Relaxed structures from a DFT study of an adlayer of C6H6 on Si-terminated C49-TiSi2(021) (axes a < c < b)

They can include metastable forms and reference structures, such as a clean host or a free molecule. Learned potentials proposed many of the starting structures, and made any amorphous part.

A slab (C30H30Si84Ti42), relaxed in rev-vdW-DF2 with the first 70 atoms held:
186
Lattice="14.5656 0 0 -6.4782 13.0456 0 0 0 27.5" pbc="T T F"
Si 7.088 1.365 6
Si 4.082 3.228 6
Si 1.076 5.092 6
Si -1.93 6.956 6
Si 9.629 8.819 6
Si 6.623 10.683 6
Si 3.616 12.547 6
Si 0.186 0.299 6.371
Si 11.745 2.163 6.371
Si 8.739 4.027 6.371
Si 5.732 5.89 6.371
Si 2.726 7.754 6.371
Si -0.28 9.618 6.371
Si -3.286 11.481 6.371
Ti 4.557 0.638 7.026
Ti 1.551 2.502 7.026
Ti -1.455 4.365 7.026
Ti 10.104 6.229 7.026
Ti 7.098 8.092 7.026
Ti 4.091 9.956 7.026
Ti 1.085 11.82 7.026
Ti 9.312 1.595 7.299
Ti 6.306 3.459 7.299
Ti 3.3 5.322 7.299
Ti 0.293 7.186 7.299
Ti -2.713 9.05 7.299
Ti 8.846 10.913 7.299
Ti 5.84 12.777 7.299
Si 2.124 0.07 7.954
Si -0.882 1.933 7.954
Si 10.677 3.797 7.954
Si 7.671 5.661 7.954
Si 4.665 7.524 7.954
Si 1.658 9.388 7.954
Si -1.348 11.252 7.954
Si 6.78 0.868 8.325
Si 3.774 2.732 8.325
Si 0.768 4.595 8.325
Si -2.238 6.459 8.325
Si 9.321 8.323 8.325
Si 6.315 10.186 8.325
Si 3.309 12.05 8.325
Si 10.971 0.914 9.162
Si 7.964 2.778 9.162
Si 4.958 4.641 9.162
Si 1.952 6.505 9.162
Si -1.054 8.369 9.162
Si -4.061 10.232 9.162
Si 7.499 12.096 9.162
Si 1.062 1.712 9.533
Si 12.621 3.576 9.533
Si 9.615 5.44 9.533
Si 6.608 7.303 9.533
Si 3.602 9.167 9.533
Si 0.596 11.031 9.533
Si -2.41 12.894 9.533
Ti 8.439 0.187 10.188
Ti 5.433 2.051 10.188
Ti 2.427 3.915 10.188
Ti -0.579 5.778 10.188
Ti -3.586 7.642 10.188
Ti 7.974 9.506 10.188
Ti 4.967 11.369 10.188
Ti 13.194 1.145 10.46
Ti 10.188 3.008 10.46
Ti 7.182 4.872 10.46
Ti 4.176 6.736 10.46
Ti 1.169 8.599 10.46
Ti -1.837 10.463 10.46
Ti -4.843 12.326 10.46
Si 2.995 1.475 11.14
Si -0.01 3.339 11.139
Si 11.549 5.204 11.138
Si 8.541 7.065 11.137
Si 5.536 8.933 11.14
Si 2.529 10.794 11.139
Si -0.475 12.657 11.139
Si 10.632 0.37 11.522
Si 7.627 2.233 11.523
Si 4.621 4.098 11.523
Si 1.615 5.961 11.523
Si -1.391 7.825 11.521
Si -4.397 9.69 11.52
Si 7.16 11.55 11.523
Si 0.259 0.415 12.32
Si 11.816 2.279 12.326
Si 8.813 4.144 12.314
Si 5.805 6.008 12.321
Si 2.799 7.872 12.322
Si -0.209 9.736 12.316
Si -3.214 11.6 12.319
Si 4.967 1.3 12.811
Si 1.966 3.162 12.819
Si -1.045 5.029 12.815
Si 10.508 6.894 12.812
Si 7.513 8.747 12.808
Si 4.494 10.621 12.82
Si 1.492 12.482 12.817
Ti 9.353 1.658 13.343
Ti 6.346 3.526 13.342
Ti 3.34 5.389 13.341
Ti 0.335 7.251 13.341
Ti -2.672 9.116 13.34
Ti 8.884 10.975 13.34
Ti 5.879 12.839 13.34
Ti 2.497 0.674 13.613
Ti -0.505 2.538 13.604
Ti 11.052 4.404 13.603
Ti 8.046 6.26 13.61
Ti 5.04 8.131 13.61
Ti 2.028 9.992 13.609
Ti -0.974 11.856 13.608
Si 6.392 10.292 14.343
Si 6.847 0.989 14.362
Si 3.853 2.831 14.371
Si 0.835 4.705 14.357
Si -2.179 6.582 14.352
Si 9.383 8.428 14.375
Si 3.362 12.162 14.37
Si 0.115 0.2 14.643
Si 11.684 2.06 14.648
Si 8.687 3.921 14.633
Si 5.665 5.797 14.644
Si 2.669 7.654 14.647
Si -0.345 9.522 14.636
Si -3.349 11.38 14.637
H -1.573 4.556 16.491
H 2.455 4.14 17.202
H 7.413 4.399 17.213
H 0.86 12.625 17.347
H 4.921 0.148 17.534
C -1.288 4.722 17.532
C 2.982 5.035 17.538
H 4.304 10.453 17.459
H 4.913 4.073 17.564
H 1.19 6.236 17.616
H 6.63 9.572 17.556
H 1.611 10.281 17.64
C 5.141 11.139 17.611
C 0.131 11.847 17.583
H -0.131 2.908 17.653
C 4.364 5.001 17.738
H -2.353 6.591 17.669
C 0.552 10.526 17.745
C 6.447 10.644 17.655
C -1.224 12.164 17.686
C 4.908 12.511 17.727
H 3.888 12.902 17.686
C 8.049 3.766 17.836
H 9.723 5.133 17.78
C 2.273 6.217 17.765
H 8.542 11.137 17.836
C 7.521 11.524 17.813
C 12.459 0.346 17.888
C 7.287 12.897 17.928
H 12.275 1.418 17.983
H 6.557 2.215 18.045
C -0.382 9.518 17.999
C -2.159 11.16 17.952
H -3.219 11.411 18.034
H 0.041 0.537 18.058
H -0.06 8.48 18.113
C -1.74 9.837 18.103
C -0.486 3.79 18.193
C 9.341 4.185 18.165
C -1.728 5.866 18.2
C 5.039 6.147 18.17
C 2.949 7.362 18.196
C 7.564 2.544 18.31
H 6.118 6.116 18.338
H -2.473 9.051 18.295
C 4.331 7.328 18.398
H 2.395 8.282 18.391
H 4.854 8.22 18.747
C 10.146 3.386 18.98
C 8.369 1.747 19.127
H 11.155 3.714 19.238
H 7.989 0.796 19.506
C 9.657 2.171 19.463
C -0.13 3.997 19.527
C -1.369 6.077 19.534
H 0.502 3.272 20.045
H 10.285 1.547 20.102
H -1.71 6.971 20.06
C -0.572 5.14 20.196
H -0.288 5.305 21.237

A slab (C30H30Si84Ti42), relaxed in rev-vdW-DF2 with the first 70 atoms held:
186
Lattice="14.5656 0 0 -6.4782 13.0456 0 0 0 27.5" pbc="T T F"
Si 7.088 1.365 6
Si 4.082 3.228 6
Si 1.076 5.092 6
Si -1.93 6.956 6
Si 9.629 8.819 6
Si 6.623 10.683 6
Si 3.616 12.547 6
Si 0.186 0.299 6.371
Si 11.745 2.163 6.371
Si 8.739 4.027 6.371
Si 5.732 5.89 6.371
Si 2.726 7.754 6.371
Si -0.28 9.618 6.371
Si -3.286 11.481 6.371
Ti 4.557 0.638 7.026
Ti 1.551 2.502 7.026
Ti -1.455 4.365 7.026
Ti 10.104 6.229 7.026
Ti 7.098 8.092 7.026
Ti 4.091 9.956 7.026
Ti 1.085 11.82 7.026
Ti 9.312 1.595 7.299
Ti 6.306 3.459 7.299
Ti 3.3 5.322 7.299
Ti 0.293 7.186 7.299
Ti -2.713 9.05 7.299
Ti 8.846 10.913 7.299
Ti 5.84 12.777 7.299
Si 2.124 0.07 7.954
Si -0.882 1.933 7.954
Si 10.677 3.797 7.954
Si 7.671 5.661 7.954
Si 4.665 7.524 7.954
Si 1.658 9.388 7.954
Si -1.348 11.252 7.954
Si 6.78 0.868 8.325
Si 3.774 2.732 8.325
Si 0.768 4.595 8.325
Si -2.238 6.459 8.325
Si 9.321 8.323 8.325
Si 6.315 10.186 8.325
Si 3.309 12.05 8.325
Si 10.971 0.914 9.162
Si 7.964 2.778 9.162
Si 4.958 4.641 9.162
Si 1.952 6.505 9.162
Si -1.054 8.369 9.162
Si -4.061 10.232 9.162
Si 7.499 12.096 9.162
Si 1.062 1.712 9.533
Si 12.621 3.576 9.533
Si 9.615 5.44 9.533
Si 6.608 7.303 9.533
Si 3.602 9.167 9.533
Si 0.596 11.031 9.533
Si -2.41 12.894 9.533
Ti 8.439 0.187 10.188
Ti 5.433 2.051 10.188
Ti 2.427 3.915 10.188
Ti -0.579 5.778 10.188
Ti -3.586 7.642 10.188
Ti 7.974 9.506 10.188
Ti 4.967 11.369 10.188
Ti 13.194 1.145 10.46
Ti 10.188 3.008 10.46
Ti 7.182 4.872 10.46
Ti 4.176 6.736 10.46
Ti 1.169 8.599 10.46
Ti -1.837 10.463 10.46
Ti -4.843 12.326 10.46
Si 2.997 1.475 11.138
Si -0.012 3.34 11.136
Si 11.548 5.202 11.14
Si 8.545 7.065 11.137
Si 5.533 8.932 11.139
Si 2.533 10.793 11.139
Si -0.478 12.66 11.138
Si 10.634 0.37 11.521
Si 7.627 2.232 11.523
Si 4.62 4.097 11.523
Si 1.615 5.96 11.522
Si -1.391 7.824 11.523
Si -4.398 9.687 11.524
Si 7.162 11.551 11.522
Si 0.26 0.414 12.318
Si 11.818 2.28 12.313
Si 8.813 4.142 12.319
Si 5.802 6.006 12.325
Si 2.799 7.871 12.32
Si -0.209 9.734 12.326
Si -3.214 11.596 12.327
Si 4.964 1.303 12.82
Si 1.962 3.16 12.803
Si -1.047 5.028 12.817
Si 10.518 6.888 12.821
Si 7.504 8.75 12.798
Si 4.504 10.622 12.828
Si 1.496 12.48 12.798
Ti 9.356 1.659 13.34
Ti 6.347 3.522 13.338
Ti 3.338 5.387 13.342
Ti 0.335 7.249 13.338
Ti -2.671 9.112 13.344
Ti 8.883 10.974 13.345
Ti 5.882 12.845 13.339
Ti 2.498 0.676 13.609
Ti -0.508 2.537 13.6
Ti 11.051 4.395 13.612
Ti 8.046 6.265 13.607
Ti 5.04 8.128 13.61
Ti 2.034 9.996 13.607
Ti -0.969 11.862 13.609
Si 6.861 0.976 14.352
Si 3.828 2.849 14.366
Si 0.844 4.695 14.35
Si -2.171 6.559 14.373
Si 9.371 8.429 14.357
Si 6.402 10.285 14.36
Si 3.361 12.177 14.359
Si 0.122 0.208 14.638
Si 11.7 2.067 14.639
Si 8.668 3.928 14.643
Si 5.671 5.785 14.646
Si 2.664 7.661 14.645
Si -0.339 9.517 14.646
Si -3.347 11.379 14.646
H 4.194 10.143 16.564
H 0.146 6.419 16.853
H 2.377 5.367 17.12
H -3.353 8.935 17.068
C 0.87 6.853 17.55
C 4.387 10.481 17.584
H 6.825 0.448 17.694
H 4.587 1.535 17.677
C 6.747 1.536 17.733
C 5.491 2.146 17.73
C 2.128 6.263 17.698
H 6.24 9.392 17.742
H 8.877 9.492 17.717
H 2.58 11.652 17.686
H 10.977 0.954 17.758
C 11.934 1.477 17.798
H 8.885 1.842 17.776
C 7.903 2.32 17.782
C 11.983 2.875 17.808
C 5.39 3.539 17.778
H 11.06 3.458 17.759
C 7.803 3.713 17.829
H 4.405 4.011 17.772
C 6.544 4.323 17.832
C -3.9 8.282 17.753
C 13.117 0.733 17.854
C -0.219 1.39 17.91
C -0.169 2.788 17.909
H 0.794 3.302 17.944
C -1.35 3.529 17.862
H 8.701 4.332 17.877
H -1.308 4.62 17.854
H 6.472 5.413 17.873
H 6.591 12.688 17.854
H 0.708 0.813 17.955
H -2.269 6.882 17.959
C 9.355 8.595 18.118
H -0.434 8.468 18.157
C 3.478 11.327 18.22
C -3.291 7.129 18.252
C 0.547 8.001 18.275
C 5.535 10.053 18.254
C 3.063 6.822 18.574
H 4.05 6.367 18.687
C 8.655 7.755 18.987
C 10.578 6.294 19.128
C 1.48 8.556 19.151
C 2.738 7.968 19.3
H 7.63 7.995 19.276
H 11.059 5.399 19.529
C 9.268 6.607 19.495
C 3.714 11.745 19.532
C 5.773 10.471 19.565
H 1.233 9.458 19.714
H 3.471 8.418 19.972
H 3.006 12.409 20.031
H 6.673 10.147 20.092
H 8.721 5.955 20.179
C 4.861 11.317 20.204
H 5.048 11.65 21.226

A slab (C30H30Si84Ti42), relaxed in rev-vdW-DF2 with the first 70 atoms held:
186
Lattice="14.5656 0 0 -6.4782 13.0456 0 0 0 27.5" pbc="T T F"
Si 7.088 1.365 6
Si 4.082 3.228 6
Si 1.076 5.092 6
Si -1.93 6.956 6
Si 9.629 8.819 6
Si 6.623 10.683 6
Si 3.616 12.547 6
Si 0.186 0.299 6.371
Si 11.745 2.163 6.371
Si 8.739 4.027 6.371
Si 5.732 5.89 6.371
Si 2.726 7.754 6.371
Si -0.28 9.618 6.371
Si -3.286 11.481 6.371
Ti 4.557 0.638 7.026
Ti 1.551 2.502 7.026
Ti -1.455 4.365 7.026
Ti 10.104 6.229 7.026
Ti 7.098 8.092 7.026
Ti 4.091 9.956 7.026
Ti 1.085 11.82 7.026
Ti 9.312 1.595 7.299
Ti 6.306 3.459 7.299
Ti 3.3 5.322 7.299
Ti 0.293 7.186 7.299
Ti -2.713 9.05 7.299
Ti 8.846 10.913 7.299
Ti 5.84 12.777 7.299
Si 2.124 0.07 7.954
Si -0.882 1.933 7.954
Si 10.677 3.797 7.954
Si 7.671 5.661 7.954
Si 4.665 7.524 7.954
Si 1.658 9.388 7.954
Si -1.348 11.252 7.954
Si 6.78 0.868 8.325
Si 3.774 2.732 8.325
Si 0.768 4.595 8.325
Si -2.238 6.459 8.325
Si 9.321 8.323 8.325
Si 6.315 10.186 8.325
Si 3.309 12.05 8.325
Si 10.971 0.914 9.162
Si 7.964 2.778 9.162
Si 4.958 4.641 9.162
Si 1.952 6.505 9.162
Si -1.054 8.369 9.162
Si -4.061 10.232 9.162
Si 7.499 12.096 9.162
Si 1.062 1.712 9.533
Si 12.621 3.576 9.533
Si 9.615 5.44 9.533
Si 6.608 7.303 9.533
Si 3.602 9.167 9.533
Si 0.596 11.031 9.533
Si -2.41 12.894 9.533
Ti 8.439 0.187 10.188
Ti 5.433 2.051 10.188
Ti 2.427 3.915 10.188
Ti -0.579 5.778 10.188
Ti -3.586 7.642 10.188
Ti 7.974 9.506 10.188
Ti 4.967 11.369 10.188
Ti 13.194 1.145 10.46
Ti 10.188 3.008 10.46
Ti 7.182 4.872 10.46
Ti 4.176 6.736 10.46
Ti 1.169 8.599 10.46
Ti -1.837 10.463 10.46
Ti -4.843 12.326 10.46
Si 2.997 1.474 11.139
Si -0.011 3.34 11.139
Si 11.551 5.203 11.138
Si 8.539 7.068 11.139
Si 5.539 8.927 11.14
Si 2.529 10.795 11.137
Si -0.477 12.657 11.141
Si 10.633 0.369 11.522
Si 7.628 2.234 11.522
Si 4.622 4.098 11.522
Si 1.614 5.959 11.523
Si -1.393 7.823 11.522
Si -4.399 9.69 11.521
Si 7.162 11.552 11.522
Si 0.258 0.416 12.323
Si 11.819 2.281 12.317
Si 8.811 4.144 12.323
Si 5.804 6.01 12.315
Si 2.798 7.867 12.327
Si -0.211 9.734 12.324
Si -3.213 11.598 12.318
Si 4.969 1.301 12.822
Si 1.965 3.157 12.807
Si -1.043 5.023 12.821
Si 10.508 6.889 12.8
Si 7.508 8.757 12.827
Si 4.504 10.613 12.804
Si 1.492 12.483 12.818
Ti 9.354 1.658 13.339
Ti 6.347 3.526 13.338
Ti 3.34 5.385 13.341
Ti 0.33 7.247 13.34
Ti -2.679 9.112 13.338
Ti 8.889 10.979 13.338
Ti 5.879 12.841 13.341
Ti 2.5 0.672 13.607
Ti -0.505 2.535 13.611
Ti 11.053 4.403 13.607
Ti 8.042 6.267 13.612
Ti 5.04 8.127 13.614
Ti 2.033 9.992 13.6
Ti -0.977 11.855 13.613
Si -2.18 6.577 14.349
Si 3.386 12.153 14.347
Si 6.846 0.975 14.375
Si 3.838 2.842 14.372
Si 0.849 4.694 14.357
Si 9.402 8.422 14.362
Si 6.372 10.303 14.37
Si 0.125 0.191 14.645
Si 11.685 2.076 14.642
Si 8.68 3.922 14.641
Si 5.672 5.792 14.639
Si 2.658 7.651 14.648
Si -0.346 9.507 14.644
Si -3.357 11.38 14.641
H 1.888 10.312 16.84
H 11.575 0.068 16.986
H 9.13 0.446 17.123
H 4.321 9.897 17.119
H 6.303 3.48 17.267
H -0.46 4.156 17.517
H 4.036 4.465 17.492
H 9.774 8.786 17.532
H 7.454 9.671 17.531
C 11.191 0.907 17.573
C 6.192 4.511 17.613
H -2.619 5.383 17.58
C 9.812 1.113 17.655
C 4.915 5.067 17.737
C -0.466 5.24 17.654
H 1.685 5.396 17.746
C -1.68 5.93 17.684
C 9.601 9.855 17.674
C 8.296 10.351 17.678
H 8.318 4.848 17.8
C 0.737 5.938 17.779
C -1.688 7.318 17.842
H -2.861 10.341 17.818
C 2.383 10.588 17.775
C -3.883 10.728 17.825
C 8.072 11.72 17.846
C 7.321 5.278 17.911
C 0.729 7.325 17.939
H -2.638 7.856 17.861
C 3.751 10.357 17.933
H 7.05 12.105 17.855
H 1.665 7.879 18.047
C -0.486 8.016 17.97
C -4.108 12.098 17.989
C -5.413 12.593 18.002
H 0.893 0.618 18.128
H -0.488 9.1 18.106
H -3.263 12.782 18.095
H 13.147 1.59 18.196
C 4.768 6.389 18.165
C 12.068 1.75 18.262
C 7.172 6.599 18.335
H 3.774 6.829 18.266
C 9.31 2.163 18.424
H 8.231 2.316 18.499
C 5.897 7.154 18.465
H 8.055 7.199 18.568
H 0.583 11.382 18.666
H 5.776 8.184 18.804
C 1.65 11.189 18.8
C 11.565 2.8 19.033
C 10.186 3.006 19.114
C 4.384 10.728 19.121
H 5.457 10.563 19.249
H 12.248 3.458 19.573
H 9.791 3.822 19.723
C 2.285 11.559 19.987
C 3.652 11.328 20.147
H 1.715 12.036 20.787
H 4.151 11.625 21.071

A slab (C30H30Si84Ti42), relaxed in rev-vdW-DF2 with the first 70 atoms held:
186
Lattice="14.5656 0 0 -6.4782 13.0456 0 0 0 27.5" pbc="T T F"
Si 7.088 1.365 6
Si 4.082 3.228 6
Si 1.076 5.092 6
Si -1.93 6.956 6
Si 9.629 8.819 6
Si 6.623 10.683 6
Si 3.616 12.547 6
Si 0.186 0.299 6.371
Si 11.745 2.163 6.371
Si 8.739 4.027 6.371
Si 5.732 5.89 6.371
Si 2.726 7.754 6.371
Si -0.28 9.618 6.371
Si -3.286 11.481 6.371
Ti 4.557 0.638 7.026
Ti 1.551 2.502 7.026
Ti -1.455 4.365 7.026
Ti 10.104 6.229 7.026
Ti 7.098 8.092 7.026
Ti 4.091 9.956 7.026
Ti 1.085 11.82 7.026
Ti 9.312 1.595 7.299
Ti 6.306 3.459 7.299
Ti 3.3 5.322 7.299
Ti 0.293 7.186 7.299
Ti -2.713 9.05 7.299
Ti 8.846 10.913 7.299
Ti 5.84 12.777 7.299
Si 2.124 0.07 7.954
Si -0.882 1.933 7.954
Si 10.677 3.797 7.954
Si 7.671 5.661 7.954
Si 4.665 7.524 7.954
Si 1.658 9.388 7.954
Si -1.348 11.252 7.954
Si 6.78 0.868 8.325
Si 3.774 2.732 8.325
Si 0.768 4.595 8.325
Si -2.238 6.459 8.325
Si 9.321 8.323 8.325
Si 6.315 10.186 8.325
Si 3.309 12.05 8.325
Si 10.971 0.914 9.162
Si 7.964 2.778 9.162
Si 4.958 4.641 9.162
Si 1.952 6.505 9.162
Si -1.054 8.369 9.162
Si -4.061 10.232 9.162
Si 7.499 12.096 9.162
Si 1.062 1.712 9.533
Si 12.621 3.576 9.533
Si 9.615 5.44 9.533
Si 6.608 7.303 9.533
Si 3.602 9.167 9.533
Si 0.596 11.031 9.533
Si -2.41 12.894 9.533
Ti 8.439 0.187 10.188
Ti 5.433 2.051 10.188
Ti 2.427 3.915 10.188
Ti -0.579 5.778 10.188
Ti -3.586 7.642 10.188
Ti 7.974 9.506 10.188
Ti 4.967 11.369 10.188
Ti 13.194 1.145 10.46
Ti 10.188 3.008 10.46
Ti 7.182 4.872 10.46
Ti 4.176 6.736 10.46
Ti 1.169 8.599 10.46
Ti -1.837 10.463 10.46
Ti -4.843 12.326 10.46
Si 2.994 1.474 11.139
Si 8.542 7.065 11.142
Si 5.542 8.929 11.136
Si 2.528 10.795 11.134
Si -0.479 12.661 11.138
Si -0.014 3.333 11.154
Si 11.543 5.197 11.155
Si 10.628 0.362 11.506
Si 7.625 2.241 11.51
Si 4.633 4.101 11.514
Si 1.651 6 11.483
Si -1.373 7.875 11.482
Si -4.4 9.702 11.511
Si 7.168 11.551 11.511
Si 0.258 0.423 12.319
Si 11.806 2.261 12.311
Si 8.817 4.149 12.319
Si 5.825 6.014 12.32
Si 2.829 7.897 12.312
Si -0.198 9.775 12.306
Si -3.215 11.62 12.314
Si 4.969 1.304 12.815
Si 7.508 8.758 12.816
Si 4.498 10.605 12.798
Si 1.488 12.476 12.814
Si 1.959 3.151 12.861
Si -1.045 5.028 12.882
Si 10.507 6.883 12.866
Ti 9.324 1.645 13.314
Ti 6.354 3.523 13.339
Ti 3.368 5.397 13.312
Ti 0.365 7.299 13.263
Ti -2.677 9.149 13.306
Ti 8.886 10.982 13.338
Ti 5.878 12.807 13.317
Ti 2.501 0.689 13.614
Ti -0.558 2.514 13.593
Ti 11.055 4.347 13.599
Ti 8.058 6.275 13.621
Ti 5.05 8.131 13.606
Ti 2.029 9.989 13.597
Ti -0.979 11.864 13.606
Si 0.962 4.872 14.274
Si -2.069 6.768 14.277
Si 3.381 12.144 14.35
Si 6.843 0.965 14.368
Si 3.865 2.853 14.366
Si 9.389 8.463 14.361
Si 6.363 10.295 14.363
Si 0.117 0.182 14.633
Si 11.596 1.925 14.604
Si 8.672 3.909 14.635
Si 5.669 5.785 14.637
Si 2.659 7.63 14.624
Si -0.368 9.501 14.616
Si -3.359 11.385 14.636
C 0.476 4.728 16.202
C -1.978 6.282 16.21
H -0.894 2.977 16.34
C -0.857 4.073 16.272
H 11.59 4.294 16.346
C -2.001 4.796 16.273
H 1.275 4.115 16.647
H -2.877 6.737 16.657
C 0.433 6.111 16.763
C -0.707 6.835 16.77
H 1.874 10.715 16.782
H 1.352 6.529 17.179
H -0.715 7.843 17.195
H 8.276 0.161 17.376
H 5.513 1.843 17.355
H 6.112 4.263 17.37
H -0.362 11.422 17.606
H 4.076 12.244 17.633
C 9.105 0.798 17.69
H 7.189 9.169 17.666
C 8.132 9.714 17.748
C 1.436 10.228 17.657
H 7.186 11.653 17.71
C 10.385 0.259 17.834
C 4.824 2.577 17.783
H 7.884 2.572 17.836
C 5.157 3.933 17.788
H 9.337 7.923 17.782
C 9.34 9.014 17.805
C 8.132 11.11 17.77
C 8.886 2.154 17.943
H 3.118 8.905 17.937
H -3.07 9.167 17.919
C -4.018 9.711 17.883
C -4.018 11.108 17.907
C -5.227 11.808 17.854
H -5.228 12.901 17.862
H -3.072 11.653 17.967
C 0.179 10.624 18.122
C 11.445 1.077 18.233
H 12.447 0.657 18.349
H 3.341 1.097 18.301
C 3.601 2.157 18.31
C 9.945 2.971 18.349
C 4.263 4.871 18.308
H 4.522 5.933 18.301
C 2.134 9.208 18.307
C 11.224 2.432 18.496
H 9.77 4.029 18.554
C 2.71 3.093 18.837
H 12.052 3.069 18.811
C 3.04 4.451 18.835
H 2.339 5.182 19.244
C -0.38 9.998 19.238
H 1.754 2.765 19.253
C 1.572 8.579 19.42
H -1.358 10.31 19.611
H 2.118 7.783 19.932
C 0.316 8.973 19.884
H -0.124 8.482 20.755

A slab (C36H36Si84Ti42), relaxed in rev-vdW-DF2 with the first 70 atoms held:
198
Lattice="14.5656 0 0 -6.4782 13.0456 0 0 0 27.5" pbc="T T F"
Si 7.088 1.365 6
Si 4.082 3.228 6
Si 1.076 5.092 6
Si -1.93 6.956 6
Si 9.629 8.819 6
Si 6.623 10.683 6
Si 3.616 12.547 6
Si 0.186 0.299 6.371
Si 11.745 2.163 6.371
Si 8.739 4.027 6.371
Si 5.732 5.89 6.371
Si 2.726 7.754 6.371
Si -0.28 9.618 6.371
Si -3.286 11.481 6.371
Ti 4.557 0.638 7.026
Ti 1.551 2.502 7.026
Ti -1.455 4.365 7.026
Ti 10.104 6.229 7.026
Ti 7.098 8.092 7.026
Ti 4.091 9.956 7.026
Ti 1.085 11.82 7.026
Ti 9.312 1.595 7.299
Ti 6.306 3.459 7.299
Ti 3.3 5.322 7.299
Ti 0.293 7.186 7.299
Ti -2.713 9.05 7.299
Ti 8.846 10.913 7.299
Ti 5.84 12.777 7.299
Si 2.124 0.07 7.954
Si -0.882 1.933 7.954
Si 10.677 3.797 7.954
Si 7.671 5.661 7.954
Si 4.665 7.524 7.954
Si 1.658 9.388 7.954
Si -1.348 11.252 7.954
Si 6.78 0.868 8.325
Si 3.774 2.732 8.325
Si 0.768 4.595 8.325
Si -2.238 6.459 8.325
Si 9.321 8.323 8.325
Si 6.315 10.186 8.325
Si 3.309 12.05 8.325
Si 10.971 0.914 9.162
Si 7.964 2.778 9.162
Si 4.958 4.641 9.162
Si 1.952 6.505 9.162
Si -1.054 8.369 9.162
Si -4.061 10.232 9.162
Si 7.499 12.096 9.162
Si 1.062 1.712 9.533
Si 12.621 3.576 9.533
Si 9.615 5.44 9.533
Si 6.608 7.303 9.533
Si 3.602 9.167 9.533
Si 0.596 11.031 9.533
Si -2.41 12.894 9.533
Ti 8.439 0.187 10.188
Ti 5.433 2.051 10.188
Ti 2.427 3.915 10.188
Ti -0.579 5.778 10.188
Ti -3.586 7.642 10.188
Ti 7.974 9.506 10.188
Ti 4.967 11.369 10.188
Ti 13.194 1.145 10.46
Ti 10.188 3.008 10.46
Ti 7.182 4.872 10.46
Ti 4.176 6.736 10.46
Ti 1.169 8.599 10.46
Ti -1.837 10.463 10.46
Ti -4.843 12.326 10.46
Si 3.001 1.48 11.148
Si -0.011 3.322 11.137
Si 11.537 5.208 11.104
Si 8.527 7.062 11.135
Si 5.539 8.931 11.144
Si 2.536 10.794 11.143
Si -0.478 12.664 11.152
Si 10.698 0.361 11.468
Si 7.617 2.256 11.495
Si 4.613 4.118 11.507
Si 1.62 5.969 11.522
Si -1.365 7.855 11.503
Si -4.394 9.711 11.516
Si 7.158 11.565 11.527
Si 0.249 0.437 12.317
Si 11.804 2.298 12.344
Si 5.829 6.017 12.327
Si 2.809 7.871 12.327
Si -0.191 9.755 12.323
Si -3.203 11.62 12.32
Si 8.781 4.086 12.46
Si 10.495 6.933 12.737
Si 4.981 1.306 12.839
Si 1.935 3.171 12.819
Si -1.035 4.997 12.79
Si 7.515 8.754 12.819
Si 4.518 10.61 12.809
Si 1.49 12.46 12.808
Ti 9.396 1.526 13.168
Ti 6.276 3.535 13.332
Ti 3.346 5.381 13.344
Ti -2.665 9.135 13.328
Ti 8.879 10.991 13.336
Ti 0.328 7.243 13.364
Ti 5.862 12.864 13.368
Ti 11.031 4.482 13.531
Ti 2.485 0.682 13.611
Ti -0.575 2.539 13.62
Ti 8.123 6.258 13.619
Ti 5.046 8.128 13.62
Ti 2.045 9.979 13.622
Ti -0.962 11.867 13.633
Si -2.167 6.601 14.211
Si 3.807 2.847 14.339
Si 9.416 8.49 14.33
Si 3.399 12.16 14.319
Si 6.928 1.018 14.434
Si 0.801 4.687 14.387
Si 6.395 10.297 14.372
Si 0.115 0.215 14.64
Si 5.717 5.79 14.638
Si 2.666 7.632 14.649
Si -0.334 9.528 14.639
Si -3.356 11.389 14.634
Si 11.507 2.156 14.736
Si 8.364 3.102 14.792
C 9.939 5.031 15.402
H 9.151 5.811 15.56
C 11.282 5.659 15.747
H 11.079 6.699 16.087
C 9.537 3.77 16.175
C 10.75 2.87 16.49
C 12.119 4.923 16.722
H -2.639 9.262 16.827
H 5.723 3.104 16.934
H 7.579 7.562 16.905
H 10.455 2.001 17.1
C 11.852 3.651 17.096
H 9.014 4.019 17.118
H -1.578 5.446 17.133
H 3.788 4.646 17.211
H 1.776 10.858 17.204
H 4.263 10.938 17.21
H -1.671 11.477 17.413
H 2.144 0.001 17.462
C 2.351 9.967 17.465
C 3.747 10.014 17.478
H 0.237 1.583 17.593
H 6.216 5.595 17.584
C 4.939 2.871 17.659
C 7.894 6.941 17.75
H 0.601 8.731 17.738
H 12.52 3.15 17.802
C 3.856 3.739 17.818
C 1.691 8.772 17.761
C 4.483 8.873 17.806
H 5.575 8.911 17.811
C -2.122 9.394 17.782
C -5.311 12.689 17.795
C 0.091 0.535 17.869
C 7.128 5.84 18.134
C 2.427 7.628 18.077
C 3.824 7.681 18.111
H 9.674 8.103 18.136
C -1.581 10.64 18.113
H -4.644 10.659 18.096
C -5.488 11.351 18.151
C 13.407 0.085 18.304
H 5.851 1.012 18.264
H 1.909 6.693 18.305
H 12.565 0.778 18.364
C 5.009 1.695 18.407
H 4.399 6.793 18.378
C 9.072 7.242 18.437
H -2.417 7.345 18.405
C 7.83 10.904 18.59
C 2.846 3.433 18.733
C -2 8.32 18.667
C 6.757 11.794 18.669
H 1.994 4.107 18.852
H 7.696 9.859 18.88
H 5.786 11.445 19.023
C 7.528 5.043 19.209
C 3.998 1.388 19.32
C -0.922 10.809 19.332
C 2.919 2.259 19.485
H 6.92 4.185 19.504
C 9.478 6.443 19.509
H -0.489 11.777 19.59
H 4.039 0.461 19.896
C 8.705 5.346 19.896
C -1.344 8.492 19.887
H 10.396 6.682 20.049
H 2.124 2.011 20.191
C -0.806 9.737 20.219
H -1.246 7.652 20.578
H 9.022 4.725 20.736
H -0.285 9.87 21.169
